Relaxed structures from a DFT study of interstitial H near the interface of pseudomorphic Si0.75Ge0.25 on Si(001)

They can include metastable forms and reference structures, such as a clean host or a free molecule. Learned potentials proposed many of the starting structures, and made any amorphous part.

A periodic cell (Ge30HSi210, net moment 1 μB), relaxed in r2SCAN:
241
Lattice="12.174 0 0 0 12.174 0 0 0 32.9198" pbc="T T T"
Si 7.912 0.6 0.686
Si 11.559 1.853 0.694
Si 3.034 3.031 0.711
Si 6.677 4.286 0.691
Ge 10.34 5.474 0.714
Si 1.825 6.682 0.707
Si 5.466 7.923 0.705
Ge 9.117 9.133 0.712
Ge 0.626 10.308 0.688
Si 4.266 11.564 0.714
Ge 0.011 0.022 2.085
Si 3.655 1.214 2.081
Ge 7.306 2.443 2.083
Si 10.962 3.632 2.106
Si 2.402 4.849 2.062
Si 6.101 6.107 2.056
Si 9.743 7.307 2.118
Si 1.223 8.477 2.104
Si 4.853 9.737 2.084
Si 8.471 10.979 2.084
Ge 4.244 5.496 3.438
Si 7.906 6.707 3.44
Si 1.858 0.609 3.467
Si 5.465 1.796 3.461
Si 9.156 3.03 3.479
Si 0.597 4.274 3.46
Si 11.572 7.894 3.472
Si 3.033 9.132 3.459
Si 6.669 10.354 3.454
Ge 10.306 11.564 3.493
Si 6.087 0 4.835
Si 3.608 7.32 4.837
Si 7.294 8.521 4.785
Si 10.968 9.707 4.83
Si 2.459 10.968 4.818
Si 9.722 1.239 4.886
Ge 1.203 2.434 4.87
Ge 4.865 3.626 4.875
Ge 8.52 4.875 4.861
Si 12.165 6.078 4.852
Si 7.892 0.633 6.212
Si 1.81 6.689 6.213
Ge 5.48 7.888 6.194
Ge 9.13 9.075 6.205
Ge 0.615 10.367 6.222
Si 4.256 11.605 6.19
Si 11.527 1.826 6.272
Si 3.025 3.049 6.28
Si 6.693 4.247 6.273
Si 10.373 5.463 6.254
Si 12.164 0.026 7.642
Si 3.636 1.208 7.604
Si 7.295 2.418 7.615
Si 10.941 3.647 7.644
Si 2.397 4.881 7.608
Si 6.061 6.062 7.621
Si 9.71 7.242 7.625
Si 1.201 8.499 7.582
Ge 4.879 9.783 7.595
Ge 8.535 10.973 7.611
Si 1.824 0.628 8.987
Si 5.467 1.796 8.951
Si 9.107 3.027 9.005
Si 0.599 4.267 9
Si 4.215 5.487 8.959
Si 7.89 6.638 8.984
Ge 11.549 7.913 9.003
Ge 3 9.151 8.995
Si 6.71 10.345 8.998
Si 10.37 11.572 9.023
H 6.286 4.148 9.407
Si 4.981 3.684 10.286
Ge 6.119 0.009 10.382
Si 9.74 1.214 10.368
Si 1.271 2.462 10.353
Si 8.486 4.842 10.378
Si 0.031 6.08 10.386
Ge 3.651 7.285 10.414
Ge 7.319 8.5 10.377
Si 10.952 9.761 10.41
Si 2.378 10.99 10.373
Ge 11.604 1.803 11.745
Si 3.071 3.065 11.748
Ge 10.331 5.513 11.736
Si 7.957 0.629 11.787
Si 6.717 4.266 11.818
Si 1.81 6.679 11.796
Si 5.502 7.875 11.793
Si 9.139 9.159 11.78
Si 0.609 10.343 11.768
Ge 4.222 11.575 11.766
Si 3.624 1.249 13.139
Si 2.462 4.867 13.142
Si 9.705 7.338 13.143
Si 1.24 8.528 13.128
Si 7.332 2.44 13.152
Ge 10.966 3.663 13.175
Si 6.094 6.079 13.183
Ge 4.882 9.71 13.185
Si 8.533 10.972 13.154
Si 0.017 12.138 13.161
Si 1.836 0.58 14.512
Ge 5.479 1.826 14.535
Si 9.109 3.072 14.545
Si 0.658 4.256 14.518
Si 4.263 5.483 14.537
Si 7.916 6.71 14.536
Ge 11.557 7.949 14.514
Si 10.359 11.558 14.517
Si 3.022 9.107 14.553
Si 6.734 10.359 14.55
Ge 9.729 1.22 15.914
Ge 1.238 2.42 15.916
Si 4.877 3.682 15.923
Si 8.519 4.89 15.909
Ge 0.027 6.073 15.925
Si 3.658 7.299 15.912
Si 7.32 8.53 15.909
Si 10.951 9.775 15.925
Si 2.438 10.947 15.899
Si 6.088 12.15 15.927
Si 7.886 0.597 17.303
Si 11.567 1.829 17.315
Si 3.081 3.054 17.3
Si 6.703 4.276 17.278
Si 10.334 5.468 17.292
Si 1.864 6.704 17.309
Si 5.488 7.92 17.266
Si 9.136 9.136 17.281
Si 0.613 10.362 17.274
Si 4.256 11.554 17.274
Si 3.666 1.213 18.643
Si 7.302 2.442 18.643
Si 6.092 6.098 18.64
Si 9.745 7.308 18.642
Si 1.225 8.535 18.643
Si 4.871 9.736 18.64
Si 0.006 -0.001 18.655
Si 10.954 3.655 18.659
Si 2.448 4.87 18.66
Si 8.519 10.952 18.654
Si 1.835 0.613 20.007
Si 5.484 1.827 20.01
Si 9.127 3.042 20.011
Si 0.612 4.266 20.01
Si 4.273 5.483 20.013
Si 7.917 6.702 20.004
Si 11.572 7.916 20.001
Si 3.048 9.136 20.008
Si 6.693 10.344 20.009
Si 10.349 11.563 20.009
Si 6.092 0 21.369
Si 9.74 1.216 21.369
Si 1.22 2.437 21.368
Si 4.875 3.654 21.37
Si 8.522 4.873 21.366
Si 0.004 6.092 21.367
Si 3.655 7.309 21.369
Si 7.305 8.522 21.371
Si 10.959 9.738 21.367
Si 2.441 10.961 21.369
Si 7.916 0.606 22.73
Si 11.567 1.827 22.727
Si 3.045 3.048 22.728
Si 6.699 4.261 22.73
Si 10.35 5.48 22.725
Si 1.829 6.7 22.729
Si 5.48 7.914 22.731
Si 9.132 9.131 22.729
Si 0.611 10.35 22.726
Si 4.265 11.569 22.73
Si 0 0.001 24.088
Si 3.653 1.221 24.088
Si 7.307 2.433 24.089
Si 10.958 3.654 24.087
Si 2.435 4.872 24.089
Si 6.088 6.087 24.09
Si 9.74 7.304 24.088
Si 1.218 8.525 24.089
Si 4.872 9.741 24.089
Si 8.524 10.956 24.092
Si 1.826 0.612 25.448
Si 5.479 1.826 25.448
Si 9.132 3.042 25.448
Si 0.609 4.263 25.449
Si 4.261 5.479 25.448
Si 7.915 6.694 25.449
Si 11.565 7.914 25.449
Si 3.044 9.134 25.448
Si 6.696 10.347 25.451
Si 10.35 11.567 25.451
Si 6.085 0 26.809
Si 9.739 1.219 26.813
Si 1.217 2.438 26.81
Si 4.869 3.651 26.808
Si 8.519 4.866 26.81
Si 12.172 6.088 26.811
Si 3.651 7.306 26.806
Si 7.306 8.52 26.809
Si 10.957 9.74 26.811
Si 2.435 10.96 26.808
Si 7.909 0.609 28.17
Si 11.566 1.829 28.173
Si 3.045 3.045 28.169
Si 6.692 4.258 28.171
Si 10.345 5.475 28.169
Si 1.827 6.698 28.168
Si 5.478 7.91 28.164
Si 9.13 9.132 28.171
Si 0.61 10.349 28.168
Si 4.258 11.567 28.171
Si 0.003 0.001 29.529
Si 3.65 1.221 29.534
Si 7.297 2.431 29.534
Si 10.954 3.653 29.538
Si 2.435 4.872 29.528
Si 6.077 6.083 29.528
Si 9.732 7.3 29.526
Si 1.22 8.524 29.529
Si 4.871 9.735 29.522
Si 8.519 10.959 29.532
Si 1.825 0.609 30.894
Si 5.472 1.827 30.902
Si 9.123 3.04 30.892
Si 0.614 4.263 30.891
Si 4.254 5.479 30.898
Si 7.901 6.696 30.884
Si 11.562 7.907 30.878
Si 3.052 9.124 30.888
Si 6.689 10.349 30.888
Si 10.349 11.572 30.886
Si 8.492 4.866 32.239
Si 0.015 6.096 32.245
Si 7.272 8.514 32.241
Si 10.95 9.734 32.221
Si 2.47 10.959 32.239
Si 9.74 1.218 32.258
Si 1.216 2.437 32.256
Si 4.854 3.653 32.264
Si 3.646 7.303 32.266
Si 6.083 12.171 32.259

A periodic cell (Ge30HSi210, charge +1), relaxed in r2SCAN:
241
Lattice="12.174 0 0 0 12.174 0 0 0 32.9198" pbc="T T T"
Si 7.918 0.592 0.68
Si 11.565 1.849 0.685
Si 3.039 3.025 0.702
Si 6.682 4.28 0.682
Ge 10.346 5.47 0.707
Si 1.83 6.675 0.696
Si 5.472 7.918 0.696
Ge 9.125 9.127 0.704
Ge 0.633 10.3 0.68
Si 4.271 11.557 0.707
Si 6.109 6.102 2.046
Ge 0.02 0.018 2.072
Si 3.66 1.208 2.07
Ge 7.314 2.437 2.072
Si 10.97 3.628 2.097
Si 2.407 4.842 2.051
Si 9.754 7.303 2.111
Si 1.229 8.468 2.093
Si 4.859 9.729 2.076
Si 8.478 10.97 2.076
Si 5.473 1.788 3.446
Ge 4.249 5.491 3.423
Si 7.913 6.704 3.427
Si 3.04 9.116 3.446
Si 6.676 10.34 3.446
Si 1.866 0.603 3.457
Si 9.165 3.023 3.467
Si 0.605 4.269 3.451
Si 11.584 7.887 3.467
Ge 10.318 11.554 3.478
Ge 8.538 4.874 4.843
Si 0.005 6.07 4.848
Si 3.612 7.306 4.83
Si 7.3 8.509 4.782
Si 10.979 9.702 4.819
Si 2.455 10.949 4.797
Si 6.093 12.165 4.819
Si 9.742 1.232 4.868
Ge 1.21 2.428 4.859
Ge 4.871 3.619 4.854
Si 7.913 0.606 6.186
Si 6.701 4.253 6.24
Si 10.383 5.46 6.245
Si 1.822 6.678 6.216
Ge 5.481 7.87 6.189
Ge 9.142 9.068 6.19
Ge 0.621 10.36 6.217
Si 4.261 11.568 6.158
Si 11.539 1.821 6.266
Si 3.037 3.053 6.264
Si 0.002 0.023 7.637
Si 3.608 1.176 7.551
Si 7.371 2.437 7.558
Si 10.958 3.648 7.632
Si 2.415 4.868 7.618
Si 6.097 6.05 7.618
Si 9.73 7.244 7.612
Si 1.207 8.492 7.579
Ge 4.884 9.765 7.591
Ge 8.553 10.96 7.606
Si 5.584 1.538 8.742
Si 1.83 0.626 8.998
Si 9.138 3.021 9.006
Si 0.604 4.272 9.003
Si 4.24 5.511 8.958
Si 7.916 6.641 8.971
Ge 11.555 7.915 9.001
Ge 2.999 9.157 8.991
Si 6.731 10.301 8.983
Si 10.381 11.567 9.021
H 5.139 2.66 9.773
Si 9.743 1.204 10.368
Si 1.246 2.462 10.354
Si 8.493 4.844 10.35
Si 0.02 6.081 10.387
Ge 3.646 7.305 10.426
Ge 7.327 8.477 10.384
Si 10.954 9.759 10.411
Si 2.371 10.986 10.377
Ge 6.145 12.114 10.398
Si 4.761 3.954 10.614
Ge 10.319 5.512 11.743
Si 7.962 0.635 11.789
Ge 11.592 1.8 11.753
Si 2.973 3.074 11.831
Si 6.733 4.306 11.819
Si 1.794 6.686 11.802
Si 5.499 7.89 11.803
Si 9.14 9.163 11.783
Si 0.602 10.347 11.775
Ge 4.207 11.585 11.765
Si 7.313 2.449 13.143
Si 9.698 7.343 13.149
Si 1.233 8.536 13.136
Si 3.619 1.246 13.165
Ge 10.952 3.663 13.182
Si 2.413 4.904 13.199
Si 6.095 6.107 13.202
Ge 4.878 9.727 13.193
Si 8.529 10.975 13.159
Si 0.01 12.139 13.168
Si 1.825 0.578 14.525
Ge 5.474 1.838 14.546
Si 9.091 3.075 14.544
Si 4.258 5.49 14.549
Ge 11.551 7.952 14.521
Si 10.352 11.563 14.524
Si 0.62 4.269 14.555
Si 7.917 6.724 14.555
Si 3.017 9.114 14.558
Si 6.731 10.369 14.558
Ge 9.716 1.225 15.917
Ge 1.227 2.422 15.927
Si 4.868 3.69 15.936
Si 8.51 4.893 15.916
Si 3.654 7.308 15.922
Si 7.313 8.541 15.921
Si 10.942 9.779 15.93
Si 2.43 10.948 15.909
Si 6.084 12.157 15.935
Ge 0.005 6.087 15.951
Si 7.879 0.603 17.312
Si 11.554 1.832 17.32
Si 3.071 3.058 17.308
Si 6.696 4.281 17.287
Si 10.316 5.473 17.309
Si 1.858 6.709 17.317
Si 5.482 7.928 17.276
Si 9.13 9.142 17.291
Si 0.604 10.363 17.281
Si 4.249 11.56 17.279
Si 3.659 1.217 18.649
Si 6.085 6.104 18.648
Si 4.865 9.743 18.647
Si 12.171 0.002 18.659
Si 7.296 2.447 18.651
Si 10.946 3.658 18.666
Si 2.442 4.875 18.667
Si 9.733 7.314 18.653
Si 1.218 8.539 18.651
Si 8.513 10.957 18.662
Si 1.828 0.616 20.009
Si 5.478 1.83 20.015
Si 9.121 3.044 20.018
Si 0.606 4.268 20.015
Si 4.267 5.487 20.018
Si 7.908 6.707 20.014
Si 11.566 7.918 20.007
Si 3.042 9.14 20.013
Si 6.688 10.348 20.015
Si 10.344 11.566 20.015
Si 6.087 0.003 21.373
Si 9.735 1.218 21.375
Si 1.216 2.439 21.371
Si 4.87 3.657 21.374
Si 8.517 4.875 21.371
Si -0.001 6.094 21.372
Si 3.65 7.312 21.373
Si 7.298 8.526 21.378
Si 10.954 9.74 21.372
Si 2.436 10.965 21.373
Si 7.912 0.607 22.734
Si 11.564 1.828 22.73
Si 3.041 3.049 22.73
Si 6.695 4.262 22.733
Si 10.346 5.481 22.728
Si 1.825 6.701 22.731
Si 5.474 7.916 22.735
Si 9.128 9.132 22.733
Si 0.607 10.351 22.729
Si 4.26 11.571 22.732
Si 12.172 0.002 24.09
Si 3.65 1.222 24.09
Si 7.304 2.434 24.091
Si 10.955 3.655 24.089
Si 2.433 4.873 24.09
Si 6.085 6.088 24.092
Si 9.738 7.304 24.09
Si 1.216 8.526 24.09
Si 4.868 9.743 24.091
Si 8.521 10.957 24.094
Si 1.824 0.611 25.448
Si 5.478 1.826 25.448
Si 9.131 3.041 25.449
Si 0.607 4.263 25.449
Si 4.259 5.478 25.448
Si 7.913 6.693 25.449
Si 11.564 7.913 25.449
Si 3.042 9.133 25.448
Si 6.694 10.347 25.451
Si 10.348 11.566 25.452
Si 6.084 -0.001 26.808
Si 9.739 1.218 26.812
Si 1.217 2.437 26.809
Si 4.869 3.651 26.807
Si 8.519 4.865 26.809
Si 12.172 6.087 26.809
Si 3.651 7.305 26.804
Si 7.306 8.519 26.808
Si 10.957 9.739 26.81
Si 2.434 10.959 26.807
Si 7.91 0.606 28.168
Si 11.567 1.827 28.17
Si 3.045 3.042 28.167
Si 6.693 4.255 28.168
Si 10.345 5.472 28.167
Si 1.828 6.696 28.165
Si 5.479 7.907 28.161
Si 9.13 9.13 28.168
Si 0.611 10.347 28.166
Si 4.259 11.564 28.169
Si 3.652 1.218 29.53
Si 7.299 2.429 29.53
Si 10.956 3.65 29.533
Si 2.437 4.87 29.524
Si 6.08 6.08 29.524
Si 9.734 7.298 29.522
Si 1.222 8.522 29.525
Si 4.874 9.732 29.518
Si 8.521 10.957 29.528
Si 0.005 12.172 29.525
Si 1.829 0.605 30.889
Si 5.475 1.822 30.897
Si 9.126 3.035 30.887
Si 0.616 4.259 30.885
Si 4.258 5.475 30.892
Si 7.904 6.691 30.878
Si 11.565 7.903 30.872
Si 3.056 9.12 30.882
Si 6.693 10.345 30.883
Si 10.353 11.569 30.881
Si 1.22 2.432 32.248
Si 8.497 4.862 32.233
Si 0.019 6.091 32.237
Si 7.278 8.51 32.235
Si 10.955 9.73 32.214
Si 2.476 10.954 32.232
Si 9.744 1.213 32.253
Si 4.858 3.648 32.257
Si 3.651 7.298 32.258
Si 6.088 12.166 32.253

A periodic cell (Ge30HSi210, net moment 1 μB), relaxed in r2SCAN:
241
Lattice="12.174 0 0 0 12.174 0 0 0 32.9198" pbc="T T T"
Si 7.912 0.61 0.687
Si 11.565 1.857 0.688
Si 3.037 3.038 0.711
Si 6.679 4.293 0.691
Ge 10.341 5.481 0.711
Si 1.828 6.691 0.71
Si 5.468 7.933 0.707
Ge 9.117 9.144 0.71
Ge 0.625 10.312 0.688
Si 4.268 11.574 0.717
Ge 0.007 0.027 2.082
Si 3.658 1.225 2.085
Ge 7.305 2.451 2.087
Si 10.97 3.638 2.097
Si 2.406 4.857 2.062
Si 6.104 6.116 2.056
Si 9.745 7.318 2.111
Si 1.23 8.488 2.108
Si 4.856 9.747 2.089
Si 8.472 10.99 2.084
Ge 4.248 5.503 3.438
Si 7.913 6.717 3.435
Si 1.856 0.61 3.459
Si 5.464 1.815 3.473
Si 9.168 3.033 3.468
Si 0.6 4.278 3.456
Si 11.573 7.904 3.467
Si 3.039 9.146 3.47
Si 6.671 10.37 3.457
Ge 10.302 11.576 3.498
Si 6.084 0.016 4.844
Ge 8.538 4.878 4.839
Si 12.167 6.086 4.843
Si 3.612 7.327 4.84
Si 7.304 8.534 4.78
Si 10.973 9.717 4.827
Si 2.465 10.986 4.829
Si 9.712 1.251 4.897
Ge 1.202 2.43 4.856
Ge 4.861 3.646 4.894
Si 7.878 0.657 6.232
Si 10.38 5.47 6.246
Si 1.801 6.711 6.208
Ge 5.484 7.923 6.189
Ge 9.137 9.091 6.203
Ge 0.616 10.382 6.222
Si 4.255 11.641 6.21
Si 11.53 1.832 6.267
Si 2.999 3.065 6.28
Si 6.719 4.28 6.258
Si 12.169 0.036 7.643
Si 3.65 1.254 7.633
Si 7.287 2.46 7.633
Si 10.944 3.653 7.636
Si 2.347 4.894 7.591
Si 6.136 6.113 7.592
Si 9.733 7.258 7.616
Si 1.206 8.516 7.58
Ge 4.882 9.807 7.599
Ge 8.536 10.985 7.615
H 4.722 3.987 7.926
Si 4.328 5.245 8.832
Si 1.835 0.618 8.99
Si 5.473 1.857 9.012
Si 9.12 3.027 8.998
Si 0.587 4.264 9.01
Si 7.928 6.663 8.984
Ge 11.564 7.916 9.002
Ge 3.02 9.117 8.992
Si 6.716 10.347 9.004
Si 10.376 11.576 9.025
Ge 6.124 0.015 10.375
Si 9.731 1.211 10.371
Si 1.254 2.446 10.361
Si 8.484 4.841 10.357
Si 0.016 6.074 10.392
Ge 3.673 7.217 10.379
Ge 7.324 8.503 10.383
Si 10.954 9.76 10.409
Si 2.387 10.968 10.374
Si 4.88 3.612 10.463
Ge 11.592 1.793 11.746
Ge 10.314 5.506 11.741
Si 7.953 0.621 11.79
Si 3.031 3.042 11.787
Si 6.705 4.256 11.786
Si 1.819 6.652 11.78
Si 5.502 7.847 11.779
Si 9.143 9.159 11.784
Si 0.612 10.333 11.765
Ge 4.229 11.566 11.759
Si 7.331 2.441 13.14
Si 9.698 7.334 13.146
Si 1.249 8.513 13.115
Si 3.612 1.222 13.157
Ge 10.956 3.654 13.178
Si 2.442 4.858 13.163
Si 6.103 6.062 13.173
Ge 4.875 9.695 13.171
Si 8.534 10.968 13.157
Si 0.013 12.128 13.162
Si 1.828 0.56 14.523
Ge 5.478 1.821 14.528
Si 9.101 3.062 14.546
Si 0.642 4.252 14.53
Si 4.265 5.47 14.53
Si 7.911 6.702 14.537
Ge 11.562 7.935 14.505
Si 3.023 9.093 14.548
Si 6.731 10.345 14.543
Si 10.358 11.549 14.52
Ge 9.726 1.212 15.915
Ge 1.231 2.409 15.918
Si 4.873 3.672 15.922
Si 8.516 4.882 15.91
Ge 0.017 6.067 15.933
Si 3.659 7.286 15.909
Si 7.315 8.521 15.908
Si 10.952 9.762 15.921
Si 2.433 10.929 15.902
Si 6.085 12.141 15.918
Si 7.882 0.586 17.3
Si 11.561 1.821 17.317
Si 3.076 3.046 17.298
Si 6.699 4.268 17.278
Si 10.326 5.461 17.297
Si 1.864 6.695 17.308
Si 5.484 7.913 17.266
Si 9.134 9.126 17.277
Si 0.609 10.348 17.277
Si 4.254 11.546 17.27
Si 3.663 1.205 18.641
Si 7.298 2.433 18.64
Si 6.089 6.091 18.64
Si 9.74 7.302 18.644
Si 1.224 8.524 18.645
Si 4.869 9.73 18.639
Si 10.95 3.648 18.661
Si 2.446 4.862 18.66
Si 8.518 10.943 18.651
Si 0.003 12.164 18.654
Si 1.832 0.606 20.005
Si 5.481 1.82 20.008
Si 9.123 3.034 20.01
Si 0.61 4.26 20.01
Si 4.27 5.477 20.012
Si 7.913 6.697 20.006
Si 11.569 7.909 20.002
Si 3.046 9.131 20.008
Si 6.691 10.338 20.007
Si 10.346 11.556 20.008
Si 9.738 1.21 21.369
Si 1.219 2.432 21.366
Si 4.872 3.648 21.369
Si 8.519 4.867 21.365
Si 0.002 6.086 21.368
Si 3.653 7.304 21.369
Si 7.302 8.517 21.372
Si 10.957 9.732 21.367
Si 2.439 10.957 21.369
Si 6.09 12.168 21.367
Si 7.914 0.602 22.73
Si 11.565 1.824 22.726
Si 3.043 3.044 22.727
Si 6.697 4.258 22.73
Si 10.347 5.476 22.725
Si 1.827 6.696 22.729
Si 5.477 7.911 22.731
Si 9.13 9.127 22.729
Si 0.609 10.347 22.726
Si 4.263 11.566 22.729
Si -0.001 -0.001 24.088
Si 3.652 1.218 24.088
Si 7.306 2.43 24.088
Si 10.957 3.651 24.087
Si 2.434 4.87 24.088
Si 6.086 6.084 24.09
Si 9.739 7.3 24.088
Si 1.217 8.523 24.089
Si 4.87 9.739 24.089
Si 8.523 10.953 24.092
Si 1.825 0.612 25.448
Si 5.478 1.826 25.448
Si 9.131 3.041 25.448
Si 0.608 4.263 25.448
Si 4.26 5.478 25.448
Si 7.913 6.693 25.449
Si 11.564 7.913 25.448
Si 3.043 9.133 25.448
Si 6.695 10.346 25.45
Si 10.349 11.566 25.451
Si 6.085 0 26.809
Si 9.74 1.219 26.813
Si 1.217 2.438 26.81
Si 4.869 3.652 26.807
Si 8.519 4.865 26.809
Si 12.172 6.088 26.811
Si 3.651 7.306 26.805
Si 7.306 8.52 26.809
Si 10.957 9.74 26.811
Si 2.434 10.961 26.808
Si 7.909 0.61 28.169
Si 11.567 1.832 28.173
Si 3.045 3.047 28.169
Si 6.691 4.26 28.171
Si 10.344 5.476 28.168
Si 1.827 6.701 28.168
Si 5.477 7.912 28.164
Si 9.129 9.134 28.171
Si 0.61 10.351 28.168
Si 4.258 11.569 28.17
Si 0.004 0.004 29.528
Si 3.652 1.223 29.533
Si 7.298 2.434 29.533
Si 10.956 3.657 29.538
Si 2.437 4.876 29.528
Si 6.078 6.087 29.528
Si 9.732 7.302 29.525
Si 1.221 8.528 29.53
Si 4.871 9.738 29.522
Si 8.52 10.962 29.532
Si 1.828 0.613 30.893
Si 5.473 1.832 30.902
Si 9.123 3.045 30.891
Si 0.616 4.269 30.892
Si 4.255 5.484 30.899
Si 7.901 6.701 30.884
Si 11.562 7.911 30.876
Si 3.053 9.13 30.89
Si 6.689 10.354 30.887
Si 10.35 11.578 30.885
Si 8.493 4.871 32.237
Si 0.018 6.102 32.246
Si 7.272 8.521 32.241
Si 10.951 9.739 32.218
Si 2.472 10.966 32.242
Si 6.085 0.002 32.258
Si 9.741 1.224 32.258
Si 1.221 2.441 32.253
Si 4.856 3.658 32.265
Si 3.649 7.309 32.267
